Relaxed surfaces of ScSb (Fm-3m)

Miller indices refer to the conventional cell with roughly a = 5.9 Å. A slab's termination, or an adsorbate's site, needn't be the most stable one. Unless it was free, the lattice is the bulk crystal's, which may come from another functional.

A (100) slab (5 Sb and 5 Sc atoms), relaxed in r2SCAN:
10
Lattice="4.1595 0 0 0 4.1595 0 0 0 26.6649" pbc="T T F"
Sb 2.08 2.08 7.332
Sc 0 0 7.579
Sb 0 0 10.418
Sc 2.08 2.08 10.355
Sc 0 0 13.332
Sb 2.08 2.08 13.332
Sb 0 0 16.247
Sc 2.08 2.08 16.31
Sc 0 0 19.086
Sb 2.08 2.08 19.333
